Relaxed surfaces of NaNiO2 (P3121)

Miller indices refer to the conventional cell with roughly a = 5.4 Å, c = 6.2 Å. A slab's termination, or an adsorbate's site, needn't be the most stable one. Unless it was free, the lattice is the bulk crystal's, which may come from another functional.

A (01-11) slab (18 Na, 18 Ni and 36 O atoms, net moment 1.4 μB), relaxed in r2SCAN with the first 26 atoms held:
72
Lattice="5.3584 0 0 0 15.3211 0 0 0 27.1546" pbc="T T F"
Na 1.828 6.43 11.731
Na 4.507 14.091 11.731
O 3.429 4.777 12.36
O 0.75 12.438 12.36
Ni 1.542 0.771 12.682
Ni 4.222 8.431 12.682
Na 4.445 2.239 12.933
O 1.399 2.604 12.86
Na 1.765 9.899 12.933
O 4.078 10.264 12.86
O 3.21 0.2 13.057
O 0.531 7.861 13.057
Ni 2.273 4.006 13.577
Ni 4.953 11.666 13.577
O 0.531 0.151 14.098
O 3.21 7.811 14.098
Na 4.445 5.773 14.221
Na 1.765 13.433 14.221
O 1.399 5.408 14.295
O 4.078 13.068 14.295
Ni 1.542 7.241 14.472
Ni 4.222 14.901 14.472
O 3.429 3.235 14.794
O 0.75 10.895 14.794
Na 1.828 1.581 15.423
Na 4.507 9.242 15.423
O 3.302 12.971 7.539
Na 1.925 11.254 7.949
O 3.256 9.528 8.694
Ni 4.191 13.199 8.952
Na 4.338 7.434 9.065
Na 1.78 14.584 9.177
Ni 1.642 5.737 9.267
O 1.19 7.441 9.302
O 0.521 12.654 9.324
O 4.097 15.042 9.308
O 3.326 5.261 9.354
Ni 2.168 8.866 9.869
Ni 4.675 1.083 10.154
O 3.192 12.635 10.441
O 0.63 4.829 10.456
Na 4.367 10.572 10.505
O 4.08 2.633 10.6
Na 1.736 2.865 10.61
Ni 4.238 4.494 10.73
O 1.304 10.241 10.662
Ni 1.516 12.057 10.774
O 0.891 0.588 10.967
O 3.358 8.105 11.13
O 3.358 15.227 16.025
O 0.891 7.424 16.188
Ni 4.238 3.518 16.425
Ni 1.516 11.276 16.38
Na 1.736 5.146 16.545
O 1.304 13.091 16.493
O 4.08 5.378 16.554
Na 4.367 12.76 16.65
O 0.63 3.183 16.698
O 3.192 10.698 16.714
Ni 4.675 6.929 17.001
Ni 2.168 14.467 17.285
O 3.326 2.751 17.8
O 4.097 8.29 17.846
O 0.521 10.679 17.831
O 1.19 0.57 17.853
Ni 1.642 2.274 17.887
Na 1.78 8.749 17.977
Na 4.338 0.578 18.09
Ni 4.191 10.134 18.203
O 3.256 13.805 18.461
Na 1.925 12.079 19.206
O 3.302 10.361 19.616

A (01-11) slab (18 Na, 18 Ni and 36 O atoms, net moment 4 μB), relaxed in r2SCAN:
72
Lattice="5.3584 0 0 0 15.3211 0 0 0 25.8966" pbc="T T F"
Na 2.079 11.282 7.572
O 3.332 9.491 8.005
O 0.858 1.736 8.118
Na 4.359 7.382 8.43
O 1.216 7.427 8.58
O 0.734 12.821 8.572
Ni 4.411 13.376 8.62
Na 1.786 14.919 8.597
O 4 15.113 8.61
O 3.344 5.212 8.76
Ni 1.712 5.765 8.761
Ni 4.946 1.221 9.124
Ni 2.181 8.871 9.167
O 3.255 12.529 9.696
Na 1.789 2.873 9.943
O 0.637 4.903 9.908
O 1.312 10.299 9.909
Na 4.38 10.487 9.886
O 4.098 2.559 10.023
Ni 4.285 4.368 10.098
Ni 1.528 12.111 10.145
O 0.663 0.392 10.484
O 3.315 8.094 10.455
Na 4.434 14.102 11.216
Na 1.858 6.428 11.315
O 3.46 4.722 11.685
O 0.73 12.463 11.725
Ni 1.464 0.735 12.038
Ni 4.143 8.43 12.012
Na 1.71 9.894 12.249
O 4.049 10.265 12.24
Na 4.438 2.23 12.332
O 1.421 2.574 12.287
O 0.446 7.876 12.44
O 3.129 0.206 12.473
Ni 2.302 4.006 12.948
Ni 4.938 11.666 12.948
O 3.129 7.805 13.424
O 0.446 0.136 13.457
O 1.421 5.438 13.609
Na 4.438 5.781 13.564
Na 1.71 13.438 13.647
O 4.049 13.068 13.657
Ni 1.464 7.277 13.859
Ni 4.143 14.903 13.885
O 3.46 3.289 14.212
O 0.73 10.87 14.171
Na 1.858 1.584 14.581
Na 4.434 9.23 14.681
O 0.663 7.62 15.412
O 3.315 15.238 15.441
Ni 4.285 3.644 15.798
Ni 1.528 11.222 15.751
O 4.098 5.453 15.874
O 0.637 3.108 15.988
Na 1.789 5.138 15.954
Na 4.38 12.846 16.01
O 1.312 13.034 15.988
O 3.255 10.803 16.201
Ni 2.181 14.462 16.73
Ni 4.946 6.791 16.772
Ni 1.712 2.247 17.135
O 3.344 2.799 17.136
O 1.216 0.584 17.316
O 4 8.22 17.287
Na 1.786 8.414 17.3
Ni 4.411 9.956 17.276
O 0.734 10.511 17.324
Na 4.359 0.63 17.466
O 0.858 6.276 17.779
O 3.332 13.842 17.892
Na 2.079 12.05 18.325

A (10-11) slab (18 Na, 18 Ni and 36 O atoms), relaxed in r2SCAN with the first 24 atoms held:
72
Lattice="5.3584 0 0 0 15.3211 0 0 0 24.7739" pbc="T T F"
O 4.078 0.103 11.102
O 1.399 7.764 11.102
Na 1.765 0.271 11.435
Na 4.507 2.847 11.406
Na 1.765 5.422 11.377
Na 4.445 7.932 11.435
Na 1.828 10.507 11.406
Na 4.445 13.082 11.377
O 4.078 5.59 11.71
O 1.399 13.25 11.71
O 0.75 3.893 12.832
O 3.429 11.553 12.832
Ni 4.222 0.42 12.916
Ni 1.542 8.08 12.916
O 3.21 1.949 13.138
O 0.531 9.61 13.138
Ni 4.953 5.271 13.252
Ni 2.273 12.932 13.252
O 0.531 0.933 13.367
O 3.21 8.593 13.367
Ni 1.542 2.462 13.588
Ni 4.222 10.123 13.588
O 0.75 6.65 13.672
O 3.429 14.31 13.672
O 1.697 3.077 7.419
O 4.377 10.738 7.419
Na 4.218 2.767 7.836
Na 1.712 5.786 7.8
Na 1.539 10.428 7.836
Na 4.391 13.446 7.8
Na 1.816 0.732 7.869
Na 4.495 8.392 7.869
O 4.034 0.473 7.976
O 1.355 8.134 7.976
O 3.466 6.685 9.093
O 0.787 14.346 9.093
Ni 1.53 3.265 9.151
Ni 4.209 10.926 9.15
Ni 4.905 0.371 9.505
O 0.528 4.79 9.472
Ni 2.226 8.032 9.505
O 3.207 12.45 9.472
O 3.181 3.75 9.745
O 0.502 11.411 9.745
O 0.676 1.812 9.849
O 3.355 9.473 9.849
Ni 4.215 5.258 9.903
Ni 1.536 12.918 9.903
O 4.082 4.953 14.814
O 1.403 12.614 14.814
Na 4.532 2.616 14.997
Na 1.787 5.065 15.026
Na 1.852 10.277 14.997
Na 4.466 12.725 15.026
Na 1.859 0.058 15.089
Na 4.538 7.719 15.089
O 1.422 2.741 15.419
O 4.101 10.402 15.419
O 3.476 1.075 16.48
O 0.797 8.735 16.481
Ni 4.25 5.32 16.649
Ni 1.571 12.981 16.65
Ni 2.556 2.599 16.774
O 3.259 6.856 16.807
Ni 5.235 10.26 16.775
O 0.58 14.517 16.808
O 0.577 5.83 16.87
O 3.256 13.49 16.87
Ni 1.606 7.263 16.952
Ni 4.285 14.923 16.952
O 3.533 3.878 17.401
O 0.853 11.54 17.401

A (01-12) slab (24 Na, 24 Ni and 48 O atoms), relaxed in r2SCAN:
96
Lattice="5.3584 0 0 0 22.207 0 0 0 24.748" pbc="T T F"
O 3.208 2.211 7.525
O 3.208 13.315 7.525
O 0.567 9.855 7.87
O 0.567 20.958 7.87
Na 1.751 0.645 8.193
Na 1.751 11.748 8.193
Na 1.751 4.088 8.418
Na 1.751 15.192 8.418
O 4.098 4.63 8.657
Na 1.822 8.108 8.654
Ni 4.521 9.579 8.711
O 4.098 15.733 8.657
Na 1.822 19.211 8.654
Ni 4.521 20.682 8.711
Ni 4.135 2.772 8.812
Ni 4.135 13.876 8.812
O 4.123 7.797 8.927
O 4.123 18.901 8.926
Ni 4.722 6.173 8.989
Ni 4.722 17.276 8.989
O 0.485 2.35 9.319
O 0.485 13.453 9.319
O 3.273 10.426 9.58
O 3.273 21.529 9.58
O 1.05 5.965 9.686
O 1.05 17.068 9.686
O 3.183 2.652 10.433
O 3.183 13.755 10.433
Ni 1.502 2.198 10.837
Ni 1.502 13.302 10.837
O 1.413 8.459 10.937
O 1.413 19.563 10.937
Na 4.383 0.79 11.13
Ni 2.233 10.059 11.077
Na 4.383 11.893 11.13
Ni 2.233 21.163 11.077
Na 4.488 4.356 11.229
Na 4.488 15.459 11.229
O 1.287 0.436 11.339
Ni 1.649 6.66 11.254
O 1.287 11.54 11.339
Ni 1.649 17.763 11.254
Na 4.532 8.14 11.353
Na 4.532 19.243 11.353
O 3.258 6.261 11.974
O 3.258 17.364 11.974
O 0.738 3.002 12.289
O 0.738 14.105 12.289
O 3.417 9.75 12.459
O 3.417 20.854 12.459
O 0.579 6.491 12.774
O 0.579 17.595 12.774
O 3.966 1.212 13.409
Na 1.853 4.612 13.396
O 3.966 12.316 13.409
Na 1.853 15.715 13.396
Ni 4.328 6.092 13.494
Na 1.808 8.396 13.519
Ni 4.328 17.196 13.494
Na 1.808 19.5 13.519
Na 1.704 0.859 13.618
Na 1.704 11.962 13.618
Ni 4.912 2.693 13.671
Ni 4.912 13.796 13.671
O 4.092 4.293 13.811
O 4.092 15.396 13.811
Ni 4.182 10.554 13.911
Ni 4.182 21.657 13.911
O 0.504 10.1 14.315
O 0.504 21.204 14.315
O 3.73 6.787 15.062
O 3.73 17.89 15.062
O 0.594 2.326 15.168
O 0.594 13.43 15.168
O 3.165 10.402 15.429
O 3.165 21.506 15.429
O 1.444 4.954 15.822
Ni 2.043 6.579 15.759
O 1.444 16.058 15.822
Ni 2.043 17.682 15.759
Ni 1.455 9.98 15.936
Ni 1.455 21.083 15.936
Ni 1.842 3.173 16.037
Ni 1.842 14.276 16.037
Na 4.501 4.644 16.094
O 1.419 8.122 16.091
Na 4.501 15.748 16.094
O 1.419 19.226 16.091
Na 4.43 8.664 16.33
Na 4.43 19.767 16.33
Na 4.43 1.004 16.555
Na 4.43 12.107 16.555
O 3.246 2.897 16.878
O 3.246 14.001 16.878
O 0.529 10.541 17.223
O 0.529 21.644 17.223

A (0001) slab (12 Na, 12 Ni and 24 O atoms), relaxed in r2SCAN:
48
Lattice="5.3584 0 0 0 9.2811 0 0 0 27.01" pbc="T T F"
Na 1.996 0.104 7.406
O 2.896 2.228 7.569
O 0.631 7.642 7.809
Ni 1.767 2.785 8.654
Ni 4.623 7.532 8.756
O 3.395 8.763 9.094
O 0.917 4.164 9.24
Na 4.404 1.613 9.334
Na 1.91 6.27 9.251
O 1.293 1.368 9.744
O 4.155 6.138 9.797
Ni 4.97 4.661 10.444
Ni 2.205 9.253 10.441
O 4.064 3.213 11.062
O 1.385 7.787 11.089
Na 1.714 3.03 11.573
Na 4.404 7.713 11.641
O 3.343 0.514 11.797
O 0.668 5.089 11.903
Ni 4.164 1.983 12.447
Ni 1.494 6.578 12.466
O 0.419 1.902 13.25
O 3.113 6.533 13.256
Na 1.752 0.009 13.488
Na 4.431 4.64 13.534
O 3.099 2.747 13.771
O 0.434 7.397 13.765
Ni 1.485 2.666 14.574
Ni 4.173 7.352 14.554
O 3.348 8.841 15.118
O 0.664 4.135 15.224
Na 4.394 1.619 15.448
Na 1.725 6.217 15.38
O 4.064 6.143 15.932
O 1.385 1.436 15.959
Ni 4.885 4.677 16.58
Ni 2.291 9.269 16.577
O 1.476 7.792 17.224
O 3.973 3.281 17.277
Na 1.725 3.036 17.686
O 3.597 0.485 17.781
Na 4.589 7.66 17.77
O 0.716 5.168 17.927
Ni 1.944 6.398 18.265
Ni 4.447 1.864 18.367
O 3.311 6.288 19.212
O 0.218 2.421 19.451
Na 4.676 4.545 19.615

A (11-22) slab (36 Na, 36 Ni and 72 O atoms), relaxed in r2SCAN with the first 48 atoms held:
144
Lattice="9.2811 0 0 0 16.2311 0 0 0 26.1755" pbc="T T F"
Na 0 2.608 11.434
Na 0 10.723 11.434
O 0.501 0.276 11.517
O 0.501 8.392 11.517
O 3.22 7.46 11.562
O 3.22 15.576 11.562
O 4.139 4.594 11.745
O 4.139 12.709 11.745
Ni 4.641 6.371 11.769
Ni 4.641 14.487 11.769
Ni 2.672 3.559 11.891
Ni 2.672 11.675 11.891
Na 7.698 7.47 12.058
Na 7.698 15.585 12.058
O 6.562 1.444 12.251
O 6.562 9.559 12.251
Ni 1.969 0.264 12.562
Ni 1.969 8.38 12.562
O 2.719 1.947 12.694
Na 6.223 4.175 12.729
O 1.42 4.669 12.675
O 2.719 10.062 12.694
Na 6.223 12.29 12.729
O 1.42 12.784 12.675
Na 4.641 0.839 13.447
Na 4.641 8.954 13.447
O 5.142 6.623 13.529
O 5.142 14.738 13.529
O 7.861 5.691 13.574
O 7.861 13.807 13.574
O 8.78 2.825 13.757
Ni 0 4.602 13.781
O 8.78 10.94 13.757
Ni 0 12.718 13.781
Ni 7.312 1.79 13.903
Ni 7.312 9.906 13.903
Na 3.058 5.701 14.07
Na 3.058 13.816 14.07
O 1.921 7.79 14.263
O 1.921 15.906 14.263
Ni 6.609 6.611 14.574
Ni 6.609 14.726 14.574
O 7.36 0.178 14.706
Na 1.583 2.406 14.741
O 6.061 2.9 14.687
O 7.36 8.293 14.706
Na 1.583 10.521 14.741
O 6.061 11.015 14.687
O 4.132 0.005 7.52
O 4.132 8.121 7.52
O 3.417 3.145 7.571
O 0.519 3.881 7.587
Na 9.026 5.951 7.605
O 3.417 11.26 7.571
O 0.519 11.997 7.587
Na 9.026 14.066 7.605
Ni 4.244 1.714 7.916
Ni 4.244 9.83 7.916
Na 7.847 3.019 8.135
Na 7.847 11.134 8.136
O 6.818 5.209 8.198
Ni 2.809 7.156 8.173
O 6.818 13.324 8.198
Ni 2.809 15.271 8.174
Ni 1.969 3.833 8.452
Ni 1.969 11.949 8.452
O 1.385 0.031 8.615
O 1.385 8.146 8.615
O 2.72 5.543 8.714
Na 6.098 7.579 8.688
O 2.72 13.659 8.714
Na 6.098 15.695 8.688
Na 4.742 4.384 9.308
Na 4.742 12.499 9.308
O 7.81 1.04 9.436
O 7.81 9.155 9.436
O 5.115 1.881 9.479
O 5.116 9.996 9.479
Ni 9.27 0.019 9.761
Ni 9.27 8.134 9.761
Ni 7.323 5.327 9.883
O 8.816 6.367 9.889
Ni 7.323 13.442 9.883
O 8.816 14.483 9.889
Na 2.94 1.193 10.222
O 1.949 3.274 10.206
Na 2.94 9.308 10.222
O 1.949 11.389 10.206
Ni 6.607 1.974 10.529
Ni 6.607 10.09 10.529
O 7.327 3.656 10.622
O 7.327 11.771 10.621
O 6.055 6.435 10.678
O 6.055 14.551 10.678
Na 1.577 5.911 10.77
Na 1.576 14.027 10.771
Na 9.277 7.086 15.392
Na 9.277 15.201 15.392
O 3.184 3.886 15.517
O 0.52 4.825 15.536
O 3.184 12.002 15.516
O 0.52 12.941 15.536
O 4.105 1.121 15.776
Ni 4.644 2.902 15.803
O 4.105 9.236 15.776
Ni 4.644 11.017 15.803
Ni 2.692 0.01 15.907
Ni 2.692 8.125 15.907
Na 7.724 3.948 15.986
Na 7.724 12.063 15.985
O 6.556 5.945 16.242
O 6.556 14.061 16.242
Ni 2.014 4.851 16.585
O 2.821 6.494 16.562
Ni 2.014 12.967 16.585
O 2.821 14.61 16.562
Na 6.12 0.689 16.734
Na 6.12 8.805 16.734
O 1.451 1.083 16.796
O 1.452 9.198 16.796
Ni 9.145 0.95 17.493
Ni 9.145 9.066 17.493
O 7.847 2.066 17.636
O 5.135 3.121 17.598
O 7.847 10.182 17.636
O 5.135 11.236 17.598
Na 4.501 5.467 17.692
Na 4.5 13.582 17.693
O 8.721 7.323 17.786
O 8.722 15.438 17.786
Na 3 2.314 18.035
Ni 7.132 6.466 17.954
Na 3 10.43 18.035
Ni 7.132 14.581 17.954
O 2.053 4.33 18.238
O 2.053 12.445 18.238
Ni 6.74 3.279 18.386
Ni 6.739 11.395 18.386
O 5.777 7.33 18.513
O 5.777 15.446 18.513
O 7.459 4.858 18.751
O 7.459 12.973 18.751
Na 0.363 5.521 18.977
Na 0.363 13.635 18.977

A (11-21) slab (30 Na, 30 Ni and 60 O atoms), relaxed in r2SCAN with the first 42 atoms held:
120
Lattice="9.2811 0 0 0 13.3157 0 0 0 26.7175" pbc="T T F"
O 3.22 0.842 11.274
O 6.562 3.051 11.297
O 7.861 7.5 11.274
O 1.921 9.709 11.297
O 2.719 3.665 11.567
O 7.36 10.323 11.567
Na 7.698 1.001 11.745
Na 3.058 7.659 11.745
Ni 0 6.525 11.801
Ni 4.641 13.183 11.801
Ni 1.969 2.021 11.949
Ni 6.609 8.679 11.949
O 8.78 4.823 12.315
O 4.139 11.481 12.315
Na 4.641 2.836 12.619
Na 0 9.494 12.619
Ni 7.312 3.881 12.767
Ni 2.672 10.539 12.767
O 6.061 5.175 13.179
O 1.42 11.833 13.179
O 5.142 0.638 13.403
Na 1.583 4.721 13.38
O 0.501 7.296 13.403
Na 6.223 11.379 13.38
O 1.921 1.973 13.75
O 3.22 6.422 13.727
O 6.562 8.631 13.75
O 7.861 13.08 13.727
O 7.36 2.587 14.019
O 2.719 9.245 14.019
Na 7.698 6.581 14.197
Na 3.058 13.239 14.197
Ni 4.641 5.447 14.254
Ni 0 12.104 14.254
Ni 6.609 0.943 14.402
Ni 1.969 7.601 14.402
O 4.139 3.745 14.768
O 8.78 10.403 14.768
Na 0 1.758 15.072
Na 4.641 8.416 15.072
Ni 2.672 2.803 15.22
Ni 7.312 9.461 15.22
O 3.989 0.156 7.375
O 8.629 6.814 7.374
Na 4.509 4.779 8.101
Ni 7.38 6.055 8.128
Na 9.149 11.437 8.101
Ni 2.739 12.713 8.129
O 1.227 0.35 8.245
O 5.867 7.008 8.245
Na 5.959 0.252 8.42
Na 1.318 6.91 8.42
O 5.078 2.669 8.734
O 0.437 9.326 8.734
O 2.226 4.365 8.786
O 6.867 11.023 8.786
O 7.767 1.695 8.924
O 3.126 8.353 8.924
Na 2.924 2.106 9.04
Na 7.564 8.764 9.04
O 7.276 4.611 9.096
O 2.636 11.268 9.096
Ni 9.268 0.876 9.405
Ni 4.627 7.534 9.405
Ni 6.596 2.931 9.467
Ni 1.955 9.588 9.467
Na 0.065 3.99 10.034
Na 4.705 10.648 10.034
O 4.184 5.942 10.18
O 8.825 12.6 10.18
Ni 2.68 4.976 10.346
Ni 7.321 11.633 10.346
O 1.398 6.25 10.726
O 6.038 12.908 10.726
O 0.554 1.85 10.847
O 5.194 8.508 10.846
Na 6.297 5.708 10.963
Na 1.656 12.365 10.963
O 1.437 4.105 15.675
O 6.078 10.763 15.675
Na 6.238 3.6 15.826
O 5.135 6.216 15.845
Na 1.597 10.258 15.826
O 0.495 12.874 15.845
O 6.519 0.958 16.213
O 7.867 5.281 16.204
O 1.878 7.616 16.213
O 3.226 11.939 16.204
O 2.735 1.47 16.412
O 7.375 8.128 16.412
Na 3.044 5.569 16.558
Na 7.684 12.227 16.558
Ni 0.012 4.313 16.764
Ni 4.652 10.971 16.764
Ni 6.604 6.486 16.868
Ni 1.963 13.144 16.868
O 8.829 2.613 17.295
O 4.189 9.271 17.295
Na 4.583 0.58 17.438
Na 9.223 7.237 17.438
Ni 7.342 1.666 17.713
Ni 2.701 8.323 17.713
O 6.114 3.006 18.205
O 1.473 9.663 18.205
O 0.43 5.13 18.382
O 5.07 11.788 18.382
Na 1.529 2.174 18.461
Na 6.169 8.832 18.461
O 6.637 6.579 18.584
O 1.996 13.237 18.584
Ni 4.538 3.427 18.672
Ni 9.178 10.084 18.672
O 7.463 0.297 18.841
O 2.823 6.955 18.841
Na 7.562 4.62 19.072
Ni 2.038 5.413 19.114
Na 2.921 11.277 19.072
Ni 6.679 12.071 19.113
O 2.99 3.871 19.188
O 7.63 10.529 19.187

A (02-21) slab (18 Na, 18 Ni and 36 O atoms, net moment 1.8 μB), relaxed in r2SCAN with the first 26 atoms held:
72
Lattice="5.3584 0 0 -2.6792 13.0434 0 0 0 27.4363" pbc="T T F"
Ni -1.137 8.298 11.352
Ni 2.273 12.796 11.747
Ni 1.542 4.25 12.141
O 3.21 3.597 12.339
O -1.929 11.711 12.696
O 4.078 0.894 12.832
Na -0.914 5.587 12.798
O 1.399 5.958 12.83
Na 1.828 9.948 12.831
Na 1.765 1.265 12.865
O 3.429 8.184 12.966
O 0.531 3.255 13.323
Ni 4.222 2.602 13.521
Ni 2.273 7.099 13.915
Ni -1.137 11.597 14.31
O 0.531 10.944 14.508
O 3.429 6.015 14.864
O 1.399 0.262 14.999
Na 1.828 4.251 15
O 1.399 8.241 15
Na -0.914 8.612 15.033
Na 1.765 12.934 14.966
O 3.429 2.487 15.135
O -2.149 10.602 15.492
Ni 1.542 9.949 15.689
Ni 2.273 1.403 16.084
O 0.681 2.236 8.045
Ni -0.292 11.156 7.994
Ni 4.37 2.711 8.182
O -1.321 12.467 8.203
O 0.905 9.982 8.25
Na 1.691 4.352 8.356
Na -0.65 8.221 8.502
O 3.877 4.336 8.595
O 0.671 6.42 8.639
Na 1.881 12.681 8.649
Ni 1.617 1.069 9.089
O 3.361 1.498 9.06
Ni -0.457 5.477 9.573
Ni 1.614 9.896 9.968
O 3.318 9.349 10.112
O 0.689 4.356 10.556
O 1.422 11.614 10.647
O 0.789 0.735 10.696
O -1.335 6.611 10.688
Na 1.733 6.88 10.68
Na 4.578 2.556 10.815
Na -0.859 11.342 10.769
O 0.566 8.913 11.099
Ni -1.096 5.955 16.462
O 0.593 5.351 16.674
Na -0.804 11.604 17.032
O 3.398 0.304 17.066
O 1.422 2.652 17.066
O -1.353 7.653 17.09
Na 1.727 7.336 17.192
Na 4.469 2.928 17.253
O 0.701 9.8 17.273
O 3.318 4.94 17.658
Ni 1.633 4.346 17.844
Ni -0.503 8.738 18.266
Ni 4.138 0.285 18.746
O -2.134 12.838 18.933
O 0.569 7.776 19.231
O -1.468 9.988 19.17
O 3.973 1.885 19.287
Na 1.444 1.93 19.406
O 0.97 4.192 19.404
Na -0.619 5.782 19.418
Na 1.682 9.877 19.459
Ni -1.042 11.65 19.607
O 0.654 11.968 19.705
